Relaxed structures from a DFT study of the bcc W(110) / 2 atomic planes of bcc Mo(110) / bcc W(110) junction

They can include metastable forms and reference structures, such as a clean host or a free molecule. Learned potentials proposed many of the starting structures, and made any amorphous part.

The stack (Mo8W40), relaxed in r2SCAN under constraints:
48
Lattice="5.4783 0 0 -1.8261 5.165 0 0 0 38" pbc="T T F"
W 0.913 1.291 6.5
W 3.652 1.291 6.5
W 0 3.874 6.5
W 2.739 3.874 6.5
W 0 0 8.744
W 2.739 0 8.744
W -0.913 2.583 8.744
W 1.826 2.583 8.744
W 0.913 1.291 10.992
W 3.652 1.291 10.992
W 0 3.874 10.992
W 2.739 3.874 10.992
W 0 0 13.235
W 2.739 0 13.235
W -0.913 2.583 13.235
W 1.826 2.583 13.235
W 0.913 1.292 15.48
W 3.652 1.292 15.48
W 0 3.874 15.48
W 2.739 3.874 15.48
Mo 0 0 17.712
Mo 2.739 0 17.712
Mo -0.913 2.583 17.712
Mo 1.826 2.583 17.712
Mo 0.913 1.292 19.941
Mo 3.652 1.292 19.942
Mo 0 3.874 19.941
Mo 2.739 3.874 19.942
W 0 0 22.173
W 2.74 0 22.173
W -0.913 2.583 22.174
W 1.827 2.583 22.174
W 0.914 1.292 24.419
W 3.653 1.292 24.418
W 0.001 3.874 24.419
W 2.74 3.874 24.419
W 0.001 0 26.661
W 2.74 0 26.661
W -0.912 2.583 26.661
W 1.827 2.583 26.661
W 0.914 1.292 28.909
W 3.653 1.292 28.909
W 0 3.875 28.909
W 2.74 3.875 28.909
W 0 0.001 31.153
W 2.74 0.001 31.153
W -0.913 2.583 31.153
W 1.827 2.583 31.153

One of the parted halves (Mo8W20), relaxed in r2SCAN with the first 8 atoms held:
28
Lattice="5.4783 0 0 -1.8261 5.165 0 0 0 38" pbc="T T F"
W 0.913 1.291 6.5
W 3.652 1.291 6.5
W 0 3.874 6.5
W 2.739 3.874 6.5
W 0 0 8.744
W 2.739 0 8.744
W -0.913 2.583 8.744
W 1.826 2.583 8.744
W 0.912 1.291 10.992
W 3.651 1.291 10.992
W -0.001 3.873 10.992
W 2.739 3.873 10.992
W 1.825 2.581 13.234
W 4.564 2.581 13.234
W 0.912 5.164 13.234
W 3.651 5.164 13.234
W 0.911 1.289 15.479
W 3.65 1.29 15.479
W -0.002 3.872 15.479
W 2.737 3.872 15.479
Mo 1.823 2.58 17.724
Mo 4.563 2.58 17.723
Mo 0.911 5.163 17.724
Mo 3.649 5.162 17.724
Mo 0.909 1.288 19.847
Mo 3.648 1.289 19.847
Mo -0.003 3.872 19.847
Mo 2.737 3.87 19.847

One of the parted halves (W20), relaxed in r2SCAN with the first 8 atoms held:
20
Lattice="5.4783 0 0 -1.8261 5.165 0 0 0 38" pbc="T T F"
W 0.914 1.292 28.909
W 3.653 1.292 28.909
W 0 3.875 28.909
W 2.74 3.875 28.909
W 0 0.001 31.153
W 2.74 0.001 31.153
W -0.913 2.583 31.153
W 1.827 2.583 31.153
W 0.002 0.004 22.244
W 2.741 0.004 22.244
W -0.911 2.587 22.244
W 1.828 2.587 22.244
W 0.915 1.295 24.413
W 3.654 1.295 24.413
W 0.002 3.877 24.413
W 2.741 3.877 24.413
W 0.001 0.002 26.662
W 2.74 0.002 26.662
W -0.912 2.585 26.662
W 1.827 2.585 26.662
